Relaxed structures from a DFT study of AlHMe2 adsorbed on α-cristobalite SiO2(101) with 2.4 OSiMe3 and 2.4 OH per nm²

They can include metastable forms and reference structures, such as a clean host or a free molecule. Learned potentials proposed many of the starting structures, and made any amorphous part.

A slab (AlC14H55O64Si36), relaxed in r2SCAN+rVV10 with the first 40 atoms held:
170
Lattice="12.8567 0 0 -2.0524 12.6918 0 0 0 33" pbc="T T F"
H 7.08 2.814 5
H 3.353 5.987 5
H -0.375 9.16 5
H 8.755 12.333 5
H 1.73 0.184 5.474
H 10.859 3.357 5.474
H 7.132 6.53 5.474
H 3.405 9.703 5.474
O 5.86 1.102 6.332
O 2.133 4.275 6.332
O 11.262 7.448 6.332
O 7.535 10.621 6.332
Si 6.589 2.542 6.355
Si 2.862 5.715 6.355
Si -0.866 8.888 6.355
Si 8.264 12.061 6.355
Si 2.254 0.294 6.843
O 9.267 0.518 6.773
Si 11.383 3.467 6.843
O 5.539 3.691 6.773
Si 7.656 6.64 6.843
O 1.812 6.864 6.773
Si 3.929 9.813 6.843
O 10.941 10.037 6.773
O 0 2.816 6.898
O 9.129 5.989 6.898
O 5.402 9.162 6.898
O 1.675 12.335 6.898
Si 5.232 0.017 7.345
O 2.383 1.84 7.29
Si 1.505 3.19 7.345
O 11.512 5.013 7.29
Si 10.634 6.363 7.345
O 7.785 8.186 7.29
Si 6.907 9.536 7.345
O 4.058 11.358 7.29
O 7.806 2.577 7.414
O 4.078 5.75 7.414
O 0.351 8.923 7.414
O 9.48 12.096 7.414
Si 9.101 1.721 7.838
Si 5.377 4.893 7.844
Si 1.648 8.069 7.833
O 10.412 2.667 7.867
O 6.683 5.844 7.864
O 2.956 9.014 7.865
Si 10.778 11.233 7.851
O -0.778 12.195 7.867
O 5.271 0.616 8.849
O 10.681 6.988 8.835
O 6.974 10.162 8.835
O 1.51 3.806 8.857
O 8.868 1.128 9.316
O 5.184 4.29 9.325
O 1.41 7.467 9.304
O 10.601 10.629 9.341
O 5.942 8.183 10.186
O 2.147 11.373 10.249
Si 4.864 0.152 10.347
O 0.525 1.881 10.3
O 9.707 5.02 10.258
Si 10.306 6.521 10.334
Si 6.553 9.673 10.315
Si 1.17 3.368 10.377
O 3.674 6.918 10.54
O 11.092 0.593 10.61
O 7.419 3.794 10.665
Si 2.181 7.495 10.717
Si 9.572 1.134 10.763
Si 5.9 4.322 10.773
O -0.09 10.088 10.806
Si -1.606 10.632 10.824
O 9.187 7.507 10.947
O 5.421 10.66 10.905
O 3.773 1.176 10.951
O 0.067 4.316 11.098
Si 12.556 0.846 11.204
Si 5.122 7.218 11.195
O 6.152 0.174 11.318
O 2.482 3.4 11.309
Si 8.894 4.05 11.273
O 11.618 6.582 11.269
O 2.25 8.992 11.322
O 7.812 9.709 11.315
Si 1.422 10.384 11.309
O 9.66 2.628 11.384
O 5.919 5.826 11.376
O -1.562 12.159 11.391
O 8.745 0.168 11.735
O 1.371 6.535 11.717
O 5.079 3.349 11.754
O 10.38 9.704 11.803
Si 5.342 11.975 11.849
Si 3.71 2.501 11.873
Si -0.017 5.734 11.897
Si 9.028 8.819 11.894
O 12.446 1.486 12.747
O 4.987 7.869 12.67
H 12.129 2.397 12.831
O 8.874 4.659 12.773
H 4.655 8.768 12.763
O 1.501 10.995 12.802
H 8.552 5.555 12.906
H -0.01 8.605 13.248
H 0.762 11.46 13.21
O 3.491 2.104 13.413
O 8.74 8.317 13.38
O 5.152 11.498 13.367
O -0.223 5.523 13.48
H 9.036 11.971 13.603
H 6.123 1.683 13.838
H 7.889 1.705 13.858
H 4.245 5.101 13.988
H 11.266 8.281 13.952
H 2.491 7.044 14.063
H 1.783 0.205 14.232
C -0.521 8.283 14.158
Al 12.068 0.337 14.32
H -1.002 11.269 14.251
C 7 1.424 14.433
H 1.18 3.848 14.395
H 5.578 4.076 14.518
Si 0.121 6.627 14.705
H 6.233 9.514 14.682
C -1.048 12.273 14.689
C 4.561 4.394 14.759
H 5.87 7.797 14.847
Si 5.032 12.294 14.833
Si 3.443 2.906 14.876
H -0.32 9.042 14.919
H 7.696 5.774 15.048
C 1.953 6.806 14.982
Si 8.301 8.173 14.975
H 10.169 1.872 15.133
H 9.451 5.943 15.077
H 2.624 11.753 15.096
C 1.661 3.297 15.204
C 6.51 8.601 15.21
H 7.441 11.965 15.241
H 7.001 2.042 15.333
H 1.127 2.354 15.341
H 11.71 2.667 15.423
H 2.409 5.923 15.424
C 8.519 6.38 15.439
C 11.202 1.698 15.452
H 9.416 10.292 15.539
C 3.54 11.545 15.649
H 4.594 4.935 15.708
H 2.108 7.639 15.675
H 3.679 10.459 15.662
H -0.793 12.168 15.748
C 6.548 11.998 15.871
C 9.383 9.297 15.99
H 1.538 3.87 16.126
H 10.408 8.935 16.075
H 5.039 1.53 16.23
H 3.404 0.863 16.262
C 3.984 1.788 16.256
H -0.64 4.93 16.339
C -0.689 6.018 16.265
H 11.119 6.308 16.335
H 6.306 8.747 16.274
H 6.495 11.072 16.442
H 11.157 1.404 16.505
H 8.503 6.27 16.527
H 8.727 0.132 16.576
H 3.412 11.878 16.68
H 8.977 9.4 17
H -0.172 6.435 17.134
H 3.789 2.303 17.203

A slab (AlC14H55O64Si36), relaxed in r2SCAN+rVV10 with the first 40 atoms held:
170
Lattice="12.8567 0 0 -2.0524 12.6918 0 0 0 33" pbc="T T F"
H 7.08 2.814 5
H 3.353 5.987 5
H -0.375 9.16 5
H 8.755 12.333 5
H 1.73 0.184 5.474
H 10.859 3.357 5.474
H 7.132 6.53 5.474
H 3.405 9.703 5.474
O 5.86 1.102 6.332
O 2.133 4.275 6.332
O 11.262 7.448 6.332
O 7.535 10.621 6.332
Si 6.589 2.542 6.355
Si 2.862 5.715 6.355
Si -0.866 8.888 6.355
Si 8.264 12.061 6.355
Si 2.254 0.294 6.843
O 9.267 0.518 6.773
Si 11.383 3.467 6.843
O 5.539 3.691 6.773
Si 7.656 6.64 6.843
O 1.812 6.864 6.773
Si 3.929 9.813 6.843
O 10.941 10.037 6.773
O 0 2.816 6.898
O 9.129 5.989 6.898
O 5.402 9.162 6.898
O 1.675 12.335 6.898
Si 5.232 0.017 7.345
O 2.383 1.84 7.29
Si 1.505 3.19 7.345
O 11.512 5.013 7.29
Si 10.634 6.363 7.345
O 7.785 8.186 7.29
Si 6.907 9.536 7.345
O 4.058 11.358 7.29
O 7.806 2.577 7.414
O 4.078 5.75 7.414
O 0.351 8.923 7.414
O 9.48 12.096 7.414
Si 9.102 1.723 7.833
Si 1.647 8.067 7.839
Si 10.779 11.239 7.844
O 10.411 2.669 7.865
Si 5.376 4.887 7.852
O 6.677 5.849 7.867
O 2.958 9.013 7.866
O -0.772 12.19 7.864
O 5.274 0.64 8.836
O 1.572 3.82 8.832
O 10.67 6.961 8.849
O 6.918 10.151 8.856
O 8.864 1.12 9.303
O 5.197 4.284 9.341
O 1.414 7.477 9.319
O 10.588 10.638 9.326
O 0.546 1.838 10.183
Si 4.907 0.178 10.339
Si 1.153 3.33 10.311
O 9.599 5.029 10.257
Si 10.265 6.499 10.348
O 5.929 8.226 10.301
O 2.257 11.368 10.273
Si 6.576 9.712 10.375
O 11.132 0.576 10.532
O 3.637 6.945 10.616
Si 9.638 1.148 10.716
O -0.034 10.147 10.67
O 7.363 3.742 10.802
Si 5.848 4.288 10.824
Si 2.116 7.482 10.768
Si -1.554 10.672 10.775
O 0.017 4.314 10.899
O 3.79 1.163 10.959
O 9.175 7.525 10.951
O 5.47 10.664 11.084
Si 12.577 0.877 11.193
Si 5.103 7.195 11.208
O 6.225 0.242 11.266
O 9.704 2.645 11.321
O 2.414 3.37 11.306
Si 8.873 4.035 11.312
O 11.555 6.523 11.315
O 7.884 9.746 11.313
Si 1.439 10.399 11.284
O 5.893 5.816 11.391
O 2.2 8.974 11.394
O -1.538 12.176 11.377
O 8.833 0.186 11.717
O 1.289 6.51 11.736
O 4.98 3.362 11.807
Si -0.063 5.626 11.846
O 10.481 9.699 11.754
Si 3.626 2.481 11.897
Si 9.114 8.848 11.875
Si 5.391 12.077 11.889
O 12.438 1.534 12.665
H 12.108 2.434 12.753
O 8.945 4.63 12.811
O 4.997 7.836 12.752
H 4.687 8.749 12.838
O 1.416 11.006 12.786
H 1.112 11.909 12.917
H 8.212 5.113 13.21
H 7.34 2.222 13.268
O 3.325 1.991 13.384
O -0.261 5.14 13.359
O 8.902 8.45 13.414
O 5.186 11.846 13.468
H 3.632 5.633 13.581
H 11.525 8.025 13.847
H 0.434 8.033 13.868
H 5.782 1.865 14.002
H 9.647 11.456 13.985
H 9.882 0.858 14.096
C 6.855 1.885 14.189
H 6.449 4.906 14.244
H 7.186 6.533 14.218
Al 4.615 6.673 14.316
C -0.457 7.755 14.44
H 6.585 10.186 14.361
H 10.98 10.431 14.516
Si 7.549 0.243 14.713
H 0.766 3.059 14.72
C 6.408 5.912 14.68
Si -0.388 5.93 14.828
C 9.962 10.749 14.756
H 0.517 1.32 14.854
H 7.058 2.644 14.949
Si 8.845 9.259 14.873
C 9.373 0.49 14.989
Si 2.921 1.86 14.989
H 10.052 5.422 15.079
H 2.75 8.262 15.104
H 0.482 12.106 15.134
H 2.211 12.452 15.108
C 1.105 2.156 15.232
H 2.018 5.639 15.243
C 7.057 9.644 15.18
H -0.451 8.366 15.345
H 6.531 8.695 15.309
H 7.828 12.279 15.324
C 3.303 0.107 15.49
H 3.865 4.073 15.486
C 3.745 8.002 15.481
H 11.084 4.106 15.636
C 10.964 5.194 15.632
H 4.307 8.936 15.574
H 6.667 5.809 15.738
H 9.994 11.29 15.706
H 9.495 1.246 15.771
C 1.121 5.612 15.866
H 4.974 2.815 16.035
C 3.922 3.091 15.962
H 4.077 11.384 16.041
H 6.911 10.217 16.097
H 10.435 7.888 16.237
H 0.893 2.27 16.299
H 8.798 7.226 16.271
C 9.38 8.149 16.261
C 4.702 12.252 16.259
H 1.087 4.654 16.382
H 3.602 7.625 16.499
H 3.333 0.017 16.58
H 1.22 6.399 16.619
H 6.123 0.308 16.744
H 10.839 5.52 16.666
H 3.525 3.187 16.976
H 5.458 11.942 16.982
H 9.186 8.669 17.204

A slab (AlC14H55O64Si36), relaxed in r2SCAN+rVV10 with the first 40 atoms held:
170
Lattice="12.8567 0 0 -2.0524 12.6918 0 0 0 33" pbc="T T F"
H 7.08 2.814 5
H 3.353 5.987 5
H -0.375 9.16 5
H 8.755 12.333 5
H 1.73 0.184 5.474
H 10.859 3.357 5.474
H 7.132 6.53 5.474
H 3.405 9.703 5.474
O 5.86 1.102 6.332
O 2.133 4.275 6.332
O 11.262 7.448 6.332
O 7.535 10.621 6.332
Si 6.589 2.542 6.355
Si 2.862 5.715 6.355
Si -0.866 8.888 6.355
Si 8.264 12.061 6.355
Si 2.254 0.294 6.843
O 9.267 0.518 6.773
Si 11.383 3.467 6.843
O 5.539 3.691 6.773
Si 7.656 6.64 6.843
O 1.812 6.864 6.773
Si 3.929 9.813 6.843
O 10.941 10.037 6.773
O 0 2.816 6.898
O 9.129 5.989 6.898
O 5.402 9.162 6.898
O 1.675 12.335 6.898
Si 5.232 0.017 7.345
O 2.383 1.84 7.29
Si 1.505 3.19 7.345
O 11.512 5.013 7.29
Si 10.634 6.363 7.345
O 7.785 8.186 7.29
Si 6.907 9.536 7.345
O 4.058 11.358 7.29
O 7.806 2.577 7.414
O 4.078 5.75 7.414
O 0.351 8.923 7.414
O 9.48 12.096 7.414
Si 9.102 1.721 7.838
Si 5.377 4.893 7.843
Si 1.648 8.069 7.833
O 10.412 2.667 7.867
O 6.682 5.844 7.864
O 2.956 9.015 7.865
Si 10.778 11.233 7.851
O -0.778 12.195 7.867
O 5.269 0.616 8.849
O 10.68 6.988 8.834
O 6.97 10.164 8.834
O 1.511 3.807 8.857
O 8.871 1.126 9.316
O 5.184 4.288 9.323
O 1.413 7.466 9.304
O 10.602 10.629 9.341
O 5.955 8.178 10.189
Si 4.874 0.148 10.348
O 0.541 1.873 10.298
O 9.72 5.015 10.258
Si 10.316 6.517 10.335
Si 6.561 9.67 10.316
O 2.162 11.367 10.253
Si 1.181 3.363 10.377
O 3.683 6.918 10.531
O 11.103 0.596 10.601
O 7.427 3.794 10.652
Si 2.188 7.489 10.716
Si 9.582 1.131 10.76
Si 5.907 4.317 10.768
O -0.082 10.09 10.795
Si -1.599 10.629 10.821
O 5.429 10.65 10.919
O 3.781 1.164 10.963
O 9.198 7.498 10.958
O 0.077 4.305 11.105
Si 12.566 0.844 11.201
Si 5.128 7.213 11.193
O 6.17 0.174 11.309
O 2.498 3.397 11.302
Si 8.9 4.046 11.269
O 11.635 6.577 11.259
O 2.252 8.984 11.326
O 7.828 9.708 11.305
Si 1.428 10.378 11.308
O 9.665 2.624 11.383
O 5.923 5.819 11.374
O -1.557 12.155 11.393
O 8.762 0.158 11.731
O 5.093 3.339 11.749
O 1.386 6.522 11.715
O 10.393 9.697 11.801
Si 3.721 2.496 11.874
Si -0.006 5.727 11.896
Si 9.038 8.817 11.895
Si 5.354 11.974 11.851
O 12.454 1.487 12.742
O 4.99 7.859 12.67
H 12.138 2.398 12.824
O 8.872 4.654 12.769
H 4.662 8.76 12.762
O 1.501 10.98 12.805
H 8.528 5.542 12.904
H -0.035 8.602 13.238
H 0.777 11.483 13.195
O 3.501 2.112 13.416
O 8.742 8.326 13.382
O 5.16 11.513 13.372
O -0.217 5.522 13.478
H 9.052 11.97 13.617
H 6.14 1.707 13.82
H 7.906 1.72 13.836
H 11.242 8.274 13.942
H 4.236 5.124 13.964
H 2.472 7.08 14.083
C -0.546 8.281 14.15
H 1.797 0.227 14.239
Al 12.081 0.347 14.323
H -0.977 11.287 14.266
C 7.018 1.449 14.415
H 1.188 3.864 14.41
H 5.582 4.107 14.478
C 4.567 4.421 14.732
Si 0.104 6.631 14.704
H 6.261 9.586 14.654
C -1.032 12.293 14.698
H 5.844 7.883 14.846
Si 5.042 12.322 14.832
Si 3.459 2.927 14.873
H -0.35 9.044 14.908
H 7.586 5.809 15.006
C 1.932 6.827 14.998
Si 8.283 8.181 14.971
H 10.183 1.893 15.113
H 9.345 5.907 15.067
H 2.63 11.795 15.094
C 1.678 3.312 15.213
C 6.507 8.673 15.197
H 7.025 2.075 15.31
H 7.447 11.957 15.25
C 11.213 1.718 15.441
H 1.146 2.368 15.354
H 11.724 2.686 15.406
H 2.397 5.945 15.433
C 8.426 6.377 15.418
H 9.505 10.239 15.553
C 3.546 11.584 15.648
H 4.611 4.967 15.679
H 2.075 7.655 15.699
H 3.679 10.497 15.662
H -0.776 12.196 15.758
C 6.555 12.032 15.877
C 9.401 9.25 16.008
H 1.565 3.883 16.137
H 10.4 8.827 16.122
H 5.073 1.574 16.227
H 11.054 6.135 16.227
H 3.44 0.903 16.285
C 4.017 1.829 16.261
C -0.72 6.019 16.253
H 6.307 8.842 16.258
H -0.504 4.964 16.429
H 11.16 1.436 16.497
H 8.386 6.254 16.505
H 6.482 11.128 16.481
H 8.752 0.187 16.552
H 3.419 11.918 16.679
H 8.976 9.383 17.006
H -0.348 6.584 17.113
H 3.83 2.356 17.202

A slab (C12H48O64Si36), relaxed in r2SCAN+rVV10 with the first 40 atoms held:
160
Lattice="12.8567 0 0 -2.0524 12.6918 0 0 0 29" pbc="T T F"
H 7.08 2.814 5
H 3.353 5.987 5
H -0.375 9.16 5
H 8.755 12.333 5
H 1.73 0.184 5.474
H 10.859 3.357 5.474
H 7.132 6.53 5.474
H 3.405 9.703 5.474
O 5.86 1.102 6.332
O 2.133 4.275 6.332
O 11.262 7.448 6.332
O 7.535 10.621 6.332
Si 6.589 2.542 6.355
Si 2.862 5.715 6.355
Si -0.866 8.888 6.355
Si 8.264 12.061 6.355
Si 2.254 0.294 6.843
O 9.267 0.518 6.773
Si 11.383 3.467 6.843
O 5.539 3.691 6.773
Si 7.656 6.64 6.843
O 1.812 6.864 6.773
Si 3.929 9.813 6.843
O 10.941 10.037 6.773
O 0 2.816 6.898
O 9.129 5.989 6.898
O 5.402 9.162 6.898
O 1.675 12.335 6.898
Si 5.232 0.017 7.345
O 2.383 1.84 7.29
Si 1.505 3.19 7.345
O 11.512 5.013 7.29
Si 10.634 6.363 7.345
O 7.785 8.186 7.29
Si 6.907 9.536 7.345
O 4.058 11.358 7.29
O 7.806 2.577 7.414
O 4.078 5.75 7.414
O 0.351 8.923 7.414
O 9.48 12.096 7.414
Si 9.103 1.724 7.836
Si 1.649 8.068 7.838
Si 10.778 11.237 7.847
O 10.412 2.669 7.866
Si 5.376 4.889 7.854
O 6.681 5.844 7.865
O 2.956 9.017 7.866
O -0.773 12.19 7.866
O 5.275 0.644 8.833
O 1.547 3.808 8.841
O 10.686 6.976 8.839
O 6.919 10.147 8.852
O 8.868 1.143 9.318
O 5.185 4.295 9.345
O 1.43 7.475 9.319
O 10.578 10.642 9.333
O 0.496 1.868 10.243
O 9.572 5.052 10.228
Si 4.857 0.203 10.326
Si 1.115 3.357 10.33
Si 10.241 6.522 10.322
O 5.88 8.232 10.295
O 2.162 11.412 10.251
Si 6.522 9.712 10.36
O 11.091 0.598 10.618
O 3.63 6.931 10.683
O -0.085 10.126 10.729
Si 9.594 1.178 10.755
O 7.343 3.75 10.79
Si 5.836 4.328 10.828
Si 2.129 7.508 10.771
Si -1.599 10.673 10.8
O 3.749 1.225 10.904
O -0.008 4.364 10.91
O 9.134 7.551 10.886
O 5.424 10.714 11.002
O 6.145 0.252 11.294
Si 12.55 0.886 11.25
O 2.373 3.414 11.335
Si 8.845 4.072 11.299
O 11.505 6.556 11.324
Si 5.095 7.233 11.301
O 7.816 9.763 11.324
Si 1.405 10.417 11.284
O 9.662 2.677 11.369
O 5.904 5.84 11.403
O 2.201 9.013 11.366
O -1.564 12.181 11.394
O 8.755 0.233 11.744
O 1.257 6.572 11.745
O 4.945 3.414 11.814
Si -0.091 5.686 11.843
Si 9.043 8.848 11.848
O 10.402 9.721 11.778
Si 3.603 2.515 11.875
Si 5.332 12.08 11.87
O 12.45 1.513 12.742
H 12.082 2.395 12.849
O 8.892 4.713 12.79
O 5.022 7.837 12.805
O 1.418 11.025 12.788
H 8.542 5.601 12.917
H 4.64 8.711 12.927
H 1.06 11.907 12.93
H 7.406 2.145 13.308
O 3.321 1.994 13.36
O -0.264 5.256 13.381
O 8.806 8.337 13.353
O 5.128 11.778 13.438
H 0.26 8.366 13.736
H 5.782 1.842 13.911
H 11.405 7.998 13.963
C 6.837 1.818 14.182
H 9.422 11.283 14.186
H 9.827 0.599 14.281
H 2.42 6.37 14.392
C -0.464 7.913 14.42
H 6.419 10.041 14.37
H 0.898 3.357 14.556
Si 7.425 0.139 14.72
H 10.752 10.251 14.705
Si -0.009 6.141 14.776
Si 8.63 9.019 14.864
C 9.719 10.532 14.922
H 0.426 1.722 14.999
Si 2.884 1.918 14.957
H 7.006 2.564 14.963
H 0.092 12.251 15.008
C 9.23 0.29 15.141
H 6.263 8.436 15.079
C 6.827 9.37 15.127
C 1.143 2.516 15.205
C 1.794 6.087 15.242
H 1.851 12.343 15.17
H -0.458 8.512 15.335
C 2.966 0.127 15.456
H 4.287 3.906 15.457
H 7.593 12.056 15.533
H 2.114 5.104 15.589
H 10.736 5.295 15.725
H 3.745 11.343 15.85
H 9.345 1.058 15.914
H 9.699 11.008 15.905
C 4.064 2.961 15.958
H 1.992 6.802 16.046
H 8.658 6.813 15.977
H 5.011 2.452 16.136
C 11.772 5.345 16.065
H 10.235 7.594 16.125
C 9.161 7.77 16.133
H 6.654 9.819 16.108
H 1.015 2.836 16.242
C 4.441 12.117 16.175
H 12.107 4.324 16.255
H 2.865 0.032 16.541
H 5.921 0.185 16.711
H 3.623 3.196 16.93
H 5.13 11.661 16.889
H 11.793 5.888 17.013
H 8.887 8.124 17.131
